Relaxed structures from a DFT study of a neutral C atom on Si's site in clean Si(001)-2×1, calculated in a cell of four dimers

They can include metastable forms, forms that only their symmetry keeps from distorting, and reference structures, such as a clean host or a free molecule. Many lattices were held, and may come from another functional. Learned potentials proposed many of the starting structures, and made any amorphous part.

A slab (1 C, 16 H and 111 Si atoms), relaxed in r2SCAN+rVV10 with the first 32 atoms held:
128
Lattice="10.8716 0 0 0 10.8716 0 0 0 32.5" pbc="T T F"
H 3.276 0.558 6
H 8.711 0.558 6
H 4.878 2.16 6
H 10.314 2.16 6
H 0.558 3.276 6
H 5.994 3.276 6
H 2.16 4.878 6
H 7.596 4.878 6
H 3.276 5.994 6
H 8.711 5.994 6
H 4.878 7.596 6
H 10.314 7.596 6
H 0.558 8.711 6
H 5.994 8.711 6
H 2.16 10.314 6
H 7.596 10.314 6
Si 4.077 1.359 6.968
Si 9.513 1.359 6.968
Si 1.359 4.077 6.968
Si 6.795 4.077 6.968
Si 4.077 6.795 6.968
Si 9.513 6.795 6.968
Si 1.359 9.513 6.968
Si 6.795 9.513 6.968
Si 0 0 8.327
Si 5.436 0 8.327
Si 2.718 2.718 8.327
Si 8.154 2.718 8.327
Si 0 5.436 8.327
Si 5.436 5.436 8.327
Si 2.718 8.154 8.327
Si 8.154 8.154 8.327
Si 1.359 1.359 9.678
Si 6.795 1.36 9.687
Si 4.077 4.077 9.686
Si 9.513 4.076 9.678
Si 1.36 6.795 9.687
Si 6.795 6.795 9.677
Si 4.076 9.513 9.678
Si 9.513 9.513 9.686
Si 2.718 0 11.031
Si 8.154 0 11.046
Si 0.001 2.718 11.031
Si 5.436 2.72 11.046
Si 2.72 5.436 11.047
Si 8.155 5.436 11.029
Si 0 8.154 11.046
Si 5.436 8.154 11.029
Si 4.071 1.354 12.395
Si 9.519 1.365 12.395
Si 1.354 4.071 12.395
Si 6.802 4.086 12.394
Si 4.086 6.802 12.394
Si 9.506 6.789 12.394
Si 1.366 9.519 12.395
Si 6.789 9.506 12.394
Si 8.164 2.731 13.749
Si 2.731 8.164 13.749
Si 0.008 0.008 13.753
Si 2.708 2.708 13.753
Si 5.45 5.449 13.754
Si 10.864 5.429 13.751
Si 8.143 8.142 13.751
Si 5.429 10.864 13.75
Si 1.357 1.357 15.139
Si 6.797 1.363 15.077
Si 4.079 4.079 15.076
Si 9.513 4.079 15.135
Si 1.364 6.797 15.077
Si 6.798 6.798 15.146
Si 4.079 9.513 15.135
Si 9.509 9.509 15.08
Si 8.154 0.003 16.422
Si 5.437 2.721 16.421
Si 2.722 5.437 16.421
Si 0.003 8.153 16.422
Si 10.868 2.719 16.504
Si 8.162 5.436 16.512
Si 5.436 8.162 16.512
Si 2.719 10.868 16.504
Si 9.483 1.327 17.824
Si 4.103 1.393 17.814
Si 6.767 4.045 17.821
Si 1.394 4.103 17.814
Si 4.045 6.767 17.821
Si 9.562 6.82 17.828
Si 1.327 9.483 17.823
Si 6.82 9.562 17.828
Si 5.465 0.064 19.19
Si 8.102 2.66 19.18
Si 2.762 2.761 19.175
Si 5.399 5.399 19.17
Si 0.064 5.464 19.189
Si 2.66 8.102 19.18
Si 8.215 8.215 19.155
Si 10.851 10.851 19.189
Si 1.377 1.377 20.445
Si 9.542 4.029 20.394
Si 6.816 6.816 20.366
Si 4.029 9.542 20.394
Si 4.074 4.074 20.642
Si 9.528 9.528 20.645
Si 6.77 1.38 20.688
Si 1.38 6.77 20.688
Si 8.145 5.387 21.648
Si 5.387 8.144 21.648
Si 10.869 2.706 21.784
Si 2.706 10.868 21.783
Si 8.164 0.008 22.046
Si 0.008 8.163 22.045
Si 5.419 2.769 22.101
Si 2.769 5.419 22.1
Si 9.429 6.671 23.197
Si 6.671 9.429 23.196
Si 3.906 1.372 23.334
Si 9.473 1.532 23.327
Si 1.372 3.905 23.334
Si 6.791 4.363 23.266
Si 4.363 6.791 23.266
Si 1.532 9.473 23.326
C 6.015 6.015 23.772
Si 7.278 7.278 23.849
Si 10.149 4.625 24.02
Si 4.625 10.148 24.02
Si 0.678 0.678 24.061
Si 8.44 3.236 24.678
Si 3.235 8.439 24.678
Si 2.246 2.245 24.781

A slab (1 C, 16 H and 111 Si atoms), relaxed in r2SCAN+rVV10 with the first 32 atoms held:
128
Lattice="10.8716 0 0 0 10.8716 0 0 0 32.5" pbc="T T F"
H 3.276 0.558 6
H 8.711 0.558 6
H 4.878 2.16 6
H 10.314 2.16 6
H 0.558 3.276 6
H 5.994 3.276 6
H 2.16 4.878 6
H 7.596 4.878 6
H 3.276 5.994 6
H 8.711 5.994 6
H 4.878 7.596 6
H 10.314 7.596 6
H 0.558 8.711 6
H 5.994 8.711 6
H 2.16 10.314 6
H 7.596 10.314 6
Si 4.077 1.359 6.968
Si 9.513 1.359 6.968
Si 1.359 4.077 6.968
Si 6.795 4.077 6.968
Si 4.077 6.795 6.968
Si 9.513 6.795 6.968
Si 1.359 9.513 6.968
Si 6.795 9.513 6.968
Si 0 0 8.327
Si 5.436 0 8.327
Si 2.718 2.718 8.327
Si 8.154 2.718 8.327
Si 0 5.436 8.327
Si 5.436 5.436 8.327
Si 2.718 8.154 8.327
Si 8.154 8.154 8.327
Si 1.359 1.359 9.678
Si 6.795 1.36 9.687
Si 4.077 4.077 9.686
Si 9.513 4.076 9.678
Si 1.36 6.795 9.687
Si 6.795 6.795 9.678
Si 4.077 9.513 9.677
Si 9.512 9.512 9.686
Si 2.718 0 11.031
Si 8.153 0 11.046
Si 0 2.718 11.031
Si 5.436 2.72 11.047
Si 2.719 5.436 11.047
Si 8.154 5.435 11.029
Si 0 8.154 11.047
Si 5.435 8.154 11.029
Si 4.07 1.353 12.394
Si 9.518 1.366 12.395
Si 1.354 4.07 12.394
Si 6.802 4.085 12.395
Si 4.085 6.802 12.395
Si 9.505 6.787 12.394
Si 1.366 9.518 12.395
Si 6.787 9.505 12.394
Si 0.012 0.012 13.751
Si 2.712 2.711 13.752
Si 8.159 2.725 13.752
Si 10.859 5.422 13.75
Si 5.453 5.453 13.753
Si 8.144 8.144 13.751
Si 2.725 8.159 13.752
Si 5.422 10.859 13.75
Si 1.362 1.362 15.138
Si 6.79 1.355 15.078
Si 4.084 4.084 15.074
Si 9.509 4.073 15.137
Si 1.355 6.79 15.079
Si 6.801 6.801 15.149
Si 4.073 9.509 15.137
Si 9.513 9.512 15.074
Si 5.436 2.722 16.42
Si 2.722 5.436 16.42
Si 10.867 8.153 16.42
Si 8.153 10.867 16.42
Si 10.869 2.716 16.507
Si 8.162 5.435 16.515
Si 5.435 8.162 16.515
Si 2.717 10.869 16.507
Si 9.484 1.316 17.819
Si 4.104 1.394 17.816
Si 6.77 4.041 17.823
Si 1.394 4.104 17.816
Si 4.041 6.77 17.823
Si 9.555 6.824 17.832
Si 1.317 9.484 17.819
Si 6.825 9.555 17.831
Si 5.497 0.089 19.184
Si 2.732 2.731 19.179
Si 8.128 2.67 19.176
Si 5.377 5.376 19.166
Si 0.089 5.497 19.184
Si 2.671 8.128 19.176
Si 8.186 8.186 19.177
Si 10.81 10.809 19.192
Si 1.332 1.332 20.435
Si 9.572 4.058 20.37
Si 6.775 6.776 20.389
Si 4.058 9.572 20.37
Si 4.051 4.05 20.634
Si 6.817 1.394 20.694
Si 1.395 6.816 20.694
Si 9.491 9.49 20.674
Si 8.202 5.411 21.658
Si 5.41 8.202 21.659
Si 2.716 0 21.759
Si 0 2.716 21.758
Si 5.424 2.765 22.081
Si 2.766 5.423 22.081
Si 10.856 8.144 22.09
Si 8.144 10.856 22.09
Si 4.074 1.209 23.298
Si 9.623 1.409 23.309
Si 1.21 4.073 23.298
Si 6.739 4.405 23.251
Si 9.474 6.585 23.279
Si 4.405 6.737 23.251
Si 6.585 9.473 23.279
Si 1.408 9.623 23.308
C 6.057 6.056 23.809
Si 7.33 7.33 23.9
Si 2.012 2.011 24.026
Si 8.788 3.498 24.069
Si 3.496 8.784 24.068
Si 0.447 0.446 24.727
Si 10.434 4.997 24.756
Si 4.995 10.43 24.756

A slab (1 C, 16 H and 111 Si atoms), relaxed in r2SCAN+rVV10 with the first 32 atoms held:
128
Lattice="10.8716 0 0 0 10.8716 0 0 0 32.5" pbc="T T F"
H 3.276 0.558 6
H 8.711 0.558 6
H 4.878 2.16 6
H 10.314 2.16 6
H 0.558 3.276 6
H 5.994 3.276 6
H 2.16 4.878 6
H 7.596 4.878 6
H 3.276 5.994 6
H 8.711 5.994 6
H 4.878 7.596 6
H 10.314 7.596 6
H 0.558 8.711 6
H 5.994 8.711 6
H 2.16 10.314 6
H 7.596 10.314 6
Si 4.077 1.359 6.968
Si 9.513 1.359 6.968
Si 1.359 4.077 6.968
Si 6.795 4.077 6.968
Si 4.077 6.795 6.968
Si 9.513 6.795 6.968
Si 1.359 9.513 6.968
Si 6.795 9.513 6.968
Si 0 0 8.327
Si 5.436 0 8.327
Si 2.718 2.718 8.327
Si 8.154 2.718 8.327
Si 0 5.436 8.327
Si 5.436 5.436 8.327
Si 2.718 8.154 8.327
Si 8.154 8.154 8.327
Si 1.36 1.359 9.679
Si 6.795 1.36 9.686
Si 4.077 4.078 9.686
Si 9.512 4.076 9.679
Si 1.358 6.796 9.686
Si 6.795 6.794 9.679
Si 4.076 9.512 9.679
Si 9.513 9.513 9.685
Si 2.719 0.001 11.033
Si 8.154 0 11.044
Si 0 2.717 11.031
Si 5.438 2.722 11.046
Si 2.716 5.437 11.044
Si 8.152 5.434 11.033
Si 0 8.156 11.046
Si 5.436 8.152 11.031
Si 4.073 1.357 12.393
Si 9.518 1.364 12.395
Si 1.353 4.071 12.393
Si 6.799 4.085 12.404
Si 4.08 6.801 12.395
Si 9.506 6.789 12.392
Si 1.365 9.52 12.397
Si 6.79 9.505 12.392
Si 10.865 5.43 13.748
Si 8.142 8.14 13.749
Si 5.433 10.867 13.747
Si 0.005 0.007 13.756
Si 2.708 2.71 13.751
Si 8.167 2.726 13.756
Si 5.436 5.447 13.76
Si 2.73 8.166 13.753
Si 1.359 1.362 15.134
Si 6.803 1.354 15.085
Si 4.068 4.074 15.091
Si 9.517 4.081 15.135
Si 1.363 6.796 15.08
Si 6.788 6.801 15.14
Si 4.081 9.523 15.13
Si 9.508 9.502 15.081
Si 5.435 2.709 16.425
Si 2.712 5.441 16.439
Si -0.001 8.146 16.426
Si 8.159 10.859 16.435
Si 2.719 0.004 16.5
Si 0.01 2.727 16.504
Si 8.143 5.431 16.498
Si 5.438 8.177 16.508
Si 9.503 1.325 17.806
Si 4.104 1.387 17.827
Si 6.76 4.04 17.819
Si 1.382 4.115 17.847
Si 4.049 6.788 17.814
Si 9.526 6.817 17.814
Si 1.332 9.486 17.811
Si 6.816 9.557 17.854
Si 5.451 0.051 19.222
Si 8.095 2.628 19.153
Si 2.795 2.786 19.188
Si 5.405 5.422 19.16
Si 10.853 5.455 19.196
Si 2.658 8.11 19.176
Si 8.21 8.198 19.183
Si 10.87 10.856 19.174
Si 1.433 1.361 20.416
Si 9.486 3.98 20.418
Si 6.857 6.747 20.418
Si 4.072 9.473 20.437
Si 1.31 6.793 20.624
Si 9.527 9.55 20.62
Si 6.774 1.391 20.694
Si 4.112 4.125 20.659
Si 0.021 2.655 21.743
Si 5.454 8.087 21.73
Si 2.813 0.044 21.779
Si 8.088 5.259 21.791
Si 2.653 5.437 22.016
Si 10.865 8.192 22.012
Si 8.134 10.839 22.038
Si 5.627 2.977 22.108
C 6.858 4.272 22.98
Si 9.349 6.78 23.209
Si 4.05 6.886 23.248
Si 4.038 1.494 23.318
Si 9.357 1.588 23.267
Si 1.314 3.923 23.284
Si 6.777 9.298 23.268
Si 1.472 9.624 23.258
Si 6.152 5.903 23.705
Si 10.088 4.744 23.941
Si 0.584 0.841 24.019
Si 4.762 10.239 23.985
Si 8.151 3.41 24.316
Si 7.608 7.499 24.639
Si 3.192 8.66 24.645
Si 2.271 2.315 24.737

A slab (1 C, 16 H and 111 Si atoms), relaxed in r2SCAN+rVV10 with the first 32 atoms held:
128
Lattice="10.8716 0 0 0 10.8716 0 0 0 32.5" pbc="T T F"
H 3.276 0.558 6
H 8.711 0.558 6
H 4.878 2.16 6
H 10.314 2.16 6
H 0.558 3.276 6
H 5.994 3.276 6
H 2.16 4.878 6
H 7.596 4.878 6
H 3.276 5.994 6
H 8.711 5.994 6
H 4.878 7.596 6
H 10.314 7.596 6
H 0.558 8.711 6
H 5.994 8.711 6
H 2.16 10.314 6
H 7.596 10.314 6
Si 4.077 1.359 6.968
Si 9.513 1.359 6.968
Si 1.359 4.077 6.968
Si 6.795 4.077 6.968
Si 4.077 6.795 6.968
Si 9.513 6.795 6.968
Si 1.359 9.513 6.968
Si 6.795 9.513 6.968
Si 0 0 8.327
Si 5.436 0 8.327
Si 2.718 2.718 8.327
Si 8.154 2.718 8.327
Si 0 5.436 8.327
Si 5.436 5.436 8.327
Si 2.718 8.154 8.327
Si 8.154 8.154 8.327
Si 1.36 1.359 9.677
Si 6.793 1.361 9.687
Si 4.078 4.075 9.687
Si 9.512 4.077 9.676
Si 1.359 6.795 9.686
Si 6.795 6.795 9.677
Si 4.076 9.512 9.677
Si 9.513 9.512 9.686
Si 2.718 0 11.028
Si 8.153 0.001 11.043
Si 0 2.718 11.027
Si 2.719 5.435 11.043
Si 8.154 5.436 11.028
Si 0 8.154 11.047
Si 5.436 8.154 11.027
Si 5.436 2.718 11.054
Si 4.067 1.347 12.398
Si 9.519 1.367 12.389
Si 1.353 4.069 12.39
Si 6.805 4.089 12.398
Si 4.084 6.801 12.39
Si 9.506 6.787 12.394
Si 1.366 9.521 12.394
Si 6.788 9.506 12.39
Si 0.005 0.011 13.748
Si 10.866 5.425 13.747
Si 8.139 8.143 13.746
Si 2.733 8.165 13.746
Si 2.699 2.703 13.75
Si 8.173 2.732 13.75
Si 5.444 5.451 13.753
Si 5.428 10.857 13.753
Si 1.345 1.359 15.142
Si 6.798 1.366 15.066
Si 4.075 4.07 15.066
Si 9.527 4.077 15.142
Si 1.365 6.797 15.068
Si 6.79 6.806 15.143
Si 4.082 9.502 15.143
Si 9.507 9.51 15.068
Si 8.149 0.004 16.407
Si 5.436 2.718 16.412
Si 2.723 5.432 16.407
Si 0.001 8.154 16.405
Si 0 2.718 16.536
Si 8.155 5.438 16.491
Si 5.436 8.154 16.54
Si 2.717 10.87 16.49
Si 9.449 1.324 17.831
Si 4.105 1.386 17.803
Si 6.767 4.05 17.804
Si 1.423 4.112 17.831
Si 4.05 6.721 17.834
Si 9.541 6.827 17.798
Si 1.331 9.48 17.798
Si 6.822 9.586 17.835
Si 0.029 5.464 19.149
Si 2.657 8.078 19.141
Si 8.216 8.229 19.141
Si 10.843 10.844 19.148
Si 5.458 0.081 19.211
Si 8.039 2.65 19.193
Si 2.833 2.786 19.193
Si 5.414 5.356 19.211
Si 1.38 1.396 20.346
Si 9.49 4.041 20.347
Si 6.814 6.833 20.355
Si 4.058 9.477 20.354
Si 1.359 6.753 20.615
Si 9.515 9.553 20.615
Si 6.611 1.508 20.773
Si 4.262 3.927 20.773
Si 2.771 0.054 21.638
Si 8.1 5.384 21.639
Si 0 2.719 21.692
Si 5.436 8.155 21.713
C 5.436 2.717 21.886
Si 8.122 0.03 22.026
Si 2.753 5.405 22.027
Si 0.002 8.153 22.016
Si 4.179 1.526 22.932
Si 6.695 3.906 22.934
Si 9.345 6.701 23.198
Si 1.532 9.604 23.198
Si 9.518 1.513 23.255
Si 1.359 3.921 23.256
Si 4.018 7.004 23.26
Si 6.859 9.302 23.26
Si 6.017 5.995 23.829
Si 4.86 10.309 23.828
Si 0.776 0.798 23.944
Si 10.101 4.635 23.944
Si 2.5 2.305 24.532
Si 8.375 3.127 24.534
Si 3.239 8.799 24.65
Si 7.637 7.507 24.65

A slab (1 C, 16 H and 111 Si atoms), relaxed in r2SCAN+rVV10 with the first 32 atoms held:
128
Lattice="10.8716 0 0 0 10.8716 0 0 0 32.5" pbc="T T F"
H 3.276 0.558 6
H 8.711 0.558 6
H 4.878 2.16 6
H 10.314 2.16 6
H 0.558 3.276 6
H 5.994 3.276 6
H 2.16 4.878 6
H 7.596 4.878 6
H 3.276 5.994 6
H 8.711 5.994 6
H 4.878 7.596 6
H 10.314 7.596 6
H 0.558 8.711 6
H 5.994 8.711 6
H 2.16 10.314 6
H 7.596 10.314 6
Si 4.077 1.359 6.968
Si 9.513 1.359 6.968
Si 1.359 4.077 6.968
Si 6.795 4.077 6.968
Si 4.077 6.795 6.968
Si 9.513 6.795 6.968
Si 1.359 9.513 6.968
Si 6.795 9.513 6.968
Si 0 0 8.327
Si 5.436 0 8.327
Si 2.718 2.718 8.327
Si 8.154 2.718 8.327
Si 0 5.436 8.327
Si 5.436 5.436 8.327
Si 2.718 8.154 8.327
Si 8.154 8.154 8.327
Si 1.359 1.36 9.68
Si 6.795 1.359 9.684
Si 4.076 4.077 9.684
Si 9.511 4.078 9.681
Si 1.359 6.795 9.684
Si 6.797 6.793 9.681
Si 4.077 9.512 9.68
Si 9.512 9.513 9.684
Si 2.718 0 11.034
Si 8.154 0 11.042
Si 5.435 2.717 11.041
Si 10.87 2.72 11.032
Si 2.718 5.436 11.043
Si 8.154 5.436 11.041
Si 0.001 8.155 11.041
Si 5.437 8.151 11.033
Si 4.074 1.354 12.394
Si 9.515 1.366 12.393
Si 1.354 4.074 12.394
Si 6.795 4.076 12.398
Si 4.082 6.797 12.394
Si 9.513 6.795 12.398
Si 1.362 9.517 12.394
Si 6.793 9.506 12.393
Si 0.002 0.007 13.749
Si 2.706 2.707 13.748
Si 2.73 8.164 13.748
Si 5.434 10.864 13.749
Si 8.158 2.721 13.755
Si 0.001 5.437 13.756
Si 5.435 5.434 13.756
Si 8.149 8.151 13.755
Si 6.799 1.347 15.097
Si 1.356 1.356 15.125
Si 4.062 4.066 15.094
Si 9.511 4.084 15.12
Si 1.374 6.805 15.093
Si 6.797 6.788 15.12
Si 4.08 9.516 15.125
Si 9.509 9.524 15.097
Si 5.425 2.701 16.431
Si 0.011 8.17 16.431
Si 2.718 0 16.492
Si 8.154 0 16.472
Si 10.866 2.722 16.478
Si 2.718 5.436 16.453
Si 8.154 5.435 16.492
Si 5.441 8.149 16.478
Si 4.092 1.368 17.831
Si 9.495 1.374 17.837
Si 6.761 4.041 17.802
Si 1.348 4.102 17.821
Si 4.088 6.77 17.822
Si 9.546 6.83 17.801
Si 1.343 9.504 17.832
Si 6.812 9.498 17.837
Si 10.859 0.018 19.181
Si 8.103 2.713 19.196
Si 2.749 2.782 19.155
Si 5.455 5.414 19.188
Si 10.852 5.457 19.188
Si 2.686 8.09 19.155
Si 8.205 8.159 19.195
Si 5.448 10.854 19.181
Si 1.349 1.453 20.444
Si 4.086 9.42 20.444
Si 9.308 4.257 20.505
Si 6.999 6.614 20.505
Si 6.78 1.323 20.596
Si 4.085 4.099 20.593
Si 1.35 6.772 20.594
Si 9.527 9.548 20.596
C 8.153 5.436 21.52
Si 2.718 0.001 21.735
Si 10.758 2.825 21.768
Si 5.549 8.047 21.768
Si 5.493 2.77 21.937
Si 10.815 8.102 21.937
Si 8.154 0 22.02
Si 2.718 5.436 22.018
Si 7.107 4.351 22.812
Si 9.201 6.521 22.811
Si 4.022 1.342 23.235
Si 1.413 9.531 23.234
Si 9.434 1.551 23.291
Si 1.425 3.911 23.328
Si 4.011 6.961 23.328
Si 6.873 9.322 23.29
Si 10.184 4.636 23.859
Si 6.124 6.236 23.86
Si 0.628 0.733 23.998
Si 4.806 10.138 23.996
Si 8.412 3.303 24.54
Si 7.896 7.57 24.539
Si 2.318 2.2 24.685
Si 3.117 8.672 24.683

A slab (1 C, 16 H and 111 Si atoms), relaxed in r2SCAN+rVV10 with the first 32 atoms held:
128
Lattice="10.8716 0 0 0 10.8716 0 0 0 32.5" pbc="T T F"
H 3.276 0.558 6
H 8.711 0.558 6
H 4.878 2.16 6
H 10.314 2.16 6
H 0.558 3.276 6
H 5.994 3.276 6
H 2.16 4.878 6
H 7.596 4.878 6
H 3.276 5.994 6
H 8.711 5.994 6
H 4.878 7.596 6
H 10.314 7.596 6
H 0.558 8.711 6
H 5.994 8.711 6
H 2.16 10.314 6
H 7.596 10.314 6
Si 4.077 1.359 6.968
Si 9.513 1.359 6.968
Si 1.359 4.077 6.968
Si 6.795 4.077 6.968
Si 4.077 6.795 6.968
Si 9.513 6.795 6.968
Si 1.359 9.513 6.968
Si 6.795 9.513 6.968
Si 0 0 8.327
Si 5.436 0 8.327
Si 2.718 2.718 8.327
Si 8.154 2.718 8.327
Si 0 5.436 8.327
Si 5.436 5.436 8.327
Si 2.718 8.154 8.327
Si 8.154 8.154 8.327
Si 1.36 1.36 9.677
Si 6.795 1.358 9.685
Si 4.077 4.076 9.694
Si 9.512 4.076 9.675
Si 1.359 6.795 9.685
Si 6.795 6.795 9.677
Si 4.077 9.512 9.675
Si 9.513 9.512 9.688
Si 2.72 -0.001 11.027
Si 8.152 0.001 11.047
Si 0 2.72 11.027
Si 8.153 5.433 11.027
Si 0.001 8.152 11.047
Si 5.434 8.153 11.027
Si 5.441 2.712 11.052
Si 2.712 5.44 11.052
Si 4.073 1.343 12.398
Si 9.521 1.369 12.391
Si 1.344 4.072 12.398
Si 6.81 4.08 12.397
Si 4.081 6.809 12.397
Si 9.504 6.783 12.392
Si 1.369 9.52 12.391
Si 6.784 9.504 12.392
Si 0.011 0.011 13.741
Si 2.708 2.706 13.74
Si 5.441 5.44 13.74
Si 8.138 8.137 13.742
Si 8.18 2.731 13.761
Si 10.849 5.425 13.763
Si 2.732 8.178 13.761
Si 5.426 10.848 13.764
Si 1.362 1.361 15.125
Si 6.8 1.36 15.068
Si 4.073 4.072 15.067
Si 1.361 6.799 15.068
Si 6.786 6.785 15.125
Si 9.509 9.508 15.055
Si 9.514 4.078 15.178
Si 4.079 9.512 15.178
Si 5.436 2.716 16.407
Si 2.717 5.435 16.407
Si 10.868 8.158 16.4
Si 8.159 10.867 16.4
Si 2.72 0.043 16.526
Si 0.045 2.719 16.526
Si 8.107 5.433 16.527
Si 5.434 8.106 16.527
Si 9.494 1.328 17.788
Si 9.535 6.822 17.786
Si 1.33 9.492 17.789
Si 6.824 9.533 17.786
Si 4.11 1.456 17.858
Si 6.694 4.045 17.86
Si 1.458 4.108 17.859
Si 4.046 6.691 17.86
Si 0.004 0.003 19.139
Si 5.462 0.023 19.129
Si 8.091 2.653 19.124
Si 0.025 5.46 19.129
Si 2.655 8.089 19.124
Si 8.186 8.184 19.13
Si 2.957 2.954 19.322
Si 5.225 5.223 19.335
Si 1.443 1.445 20.35
Si 6.756 6.759 20.344
Si 9.486 4.053 20.352
Si 4.052 9.487 20.351
Si 6.718 1.392 20.582
C 4.09 4.087 20.565
Si 1.396 6.714 20.582
Si 9.533 9.53 20.59
Si 10.86 2.7 21.671
Si 8.155 5.454 21.665
Si 5.452 8.159 21.666
Si 2.697 10.862 21.669
Si 5.239 2.91 21.755
Si 2.915 5.235 21.755
Si 8.125 0.02 21.978
Si 0.024 8.121 21.977
Si 3.903 1.419 23.128
Si 1.428 3.897 23.131
Si 6.869 4.091 23.117
Si 4.1 6.861 23.116
Si 9.51 1.493 23.209
Si 9.362 6.804 23.211
Si 6.811 9.357 23.214
Si 1.499 9.504 23.208
Si 4.75 10.212 23.85
Si 10.222 4.744 23.85
Si 6.157 6.148 23.921
Si 0.697 0.69 23.952
Si 2.277 2.269 24.641
Si 8.587 3.198 24.571
Si 3.203 8.578 24.569
Si 7.725 7.718 24.694

A slab (1 C, 16 H and 111 Si atoms), relaxed in r2SCAN+rVV10 with the first 32 atoms held:
128
Lattice="10.8716 0 0 0 10.8716 0 0 0 32.5" pbc="T T F"
H 3.276 0.558 6
H 8.711 0.558 6
H 4.878 2.16 6
H 10.314 2.16 6
H 0.558 3.276 6
H 5.994 3.276 6
H 2.16 4.878 6
H 7.596 4.878 6
H 3.276 5.994 6
H 8.711 5.994 6
H 4.878 7.596 6
H 10.314 7.596 6
H 0.558 8.711 6
H 5.994 8.711 6
H 2.16 10.314 6
H 7.596 10.314 6
Si 4.077 1.359 6.968
Si 9.513 1.359 6.968
Si 1.359 4.077 6.968
Si 6.795 4.077 6.968
Si 4.077 6.795 6.968
Si 9.513 6.795 6.968
Si 1.359 9.513 6.968
Si 6.795 9.513 6.968
Si 0 0 8.327
Si 5.436 0 8.327
Si 2.718 2.718 8.327
Si 8.154 2.718 8.327
Si 0 5.436 8.327
Si 5.436 5.436 8.327
Si 2.718 8.154 8.327
Si 8.154 8.154 8.327
Si 1.36 1.36 9.681
Si 6.795 1.359 9.683
Si 4.077 4.077 9.683
Si 9.513 4.076 9.679
Si 1.359 6.795 9.683
Si 6.795 6.795 9.687
Si 4.076 9.513 9.679
Si 9.512 9.512 9.683
Si 2.72 0 11.034
Si 8.153 -0.001 11.04
Si 0 2.72 11.034
Si 5.438 2.719 11.04
Si 2.719 5.437 11.04
Si 8.16 5.431 11.04
Si 0 8.153 11.04
Si 5.432 8.159 11.039
Si 4.077 1.358 12.392
Si 9.515 1.361 12.39
Si 1.358 4.076 12.392
Si 6.803 4.073 12.398
Si 4.073 6.802 12.398
Si 9.518 6.789 12.399
Si 1.362 9.515 12.39
Si 6.789 9.517 12.399
Si 0.003 0.002 13.743
Si 2.712 2.712 13.745
Si 5.443 5.442 13.741
Si 8.144 8.143 13.744
Si 5.437 0.013 13.762
Si 8.164 2.712 13.759
Si 0.014 5.436 13.762
Si 2.713 8.163 13.759
Si 1.357 1.356 15.112
Si 6.804 1.363 15.129
Si 4.079 4.078 15.075
Si 9.523 4.075 15.114
Si 1.364 6.803 15.129
Si 6.793 6.791 15.121
Si 4.076 9.522 15.114
Si 9.507 9.506 15.077
Si 2.716 0.004 16.477
Si 0.006 2.715 16.477
Si 5.442 2.762 16.453
Si 2.763 5.441 16.453
Si 8.164 5.429 16.473
Si 5.431 8.162 16.473
Si 10.832 8.157 16.461
Si 8.159 10.83 16.461
Si 9.496 1.33 17.801
Si 4.106 1.389 17.791
Si 1.392 4.104 17.791
Si 1.332 9.495 17.801
Si 6.782 4.115 17.852
Si 4.117 6.78 17.852
Si 9.476 6.811 17.853
Si 6.814 9.474 17.853
Si 5.454 0.017 19.141
Si 8.102 2.663 19.139
Si 2.811 2.808 19.128
Si 0.019 5.451 19.14
Si 2.666 8.1 19.139
Si 10.836 10.833 19.153
Si 5.617 5.615 19.296
Si 8 7.997 19.302
C 6.804 6.802 20.346
Si 1.404 1.403 20.371
Si 9.419 4.123 20.376
Si 4.125 9.418 20.376
Si 6.777 1.335 20.598
Si 4.167 4.164 20.573
Si 1.339 6.773 20.598
Si 9.471 9.467 20.576
Si 7.956 5.664 21.469
Si 5.666 7.954 21.469
Si 10.853 2.765 21.689
Si 2.766 10.851 21.689
Si 5.42 2.725 21.971
Si 2.729 5.417 21.971
Si 10.857 8.159 21.975
Si 8.163 10.853 21.976
Si 6.925 4.165 23.09
Si 9.268 6.815 23.098
Si 4.172 6.92 23.088
Si 6.822 9.263 23.099
Si 3.936 1.369 23.245
Si 9.527 1.492 23.203
Si 1.374 3.932 23.245
Si 1.495 9.523 23.203
Si 10.156 4.77 23.828
Si 4.777 10.152 23.829
Si 0.717 0.713 23.975
Si 6.179 6.171 23.963
Si 8.58 3.24 24.489
Si 3.247 8.577 24.484
Si 2.284 2.28 24.706
Si 7.76 7.753 24.706
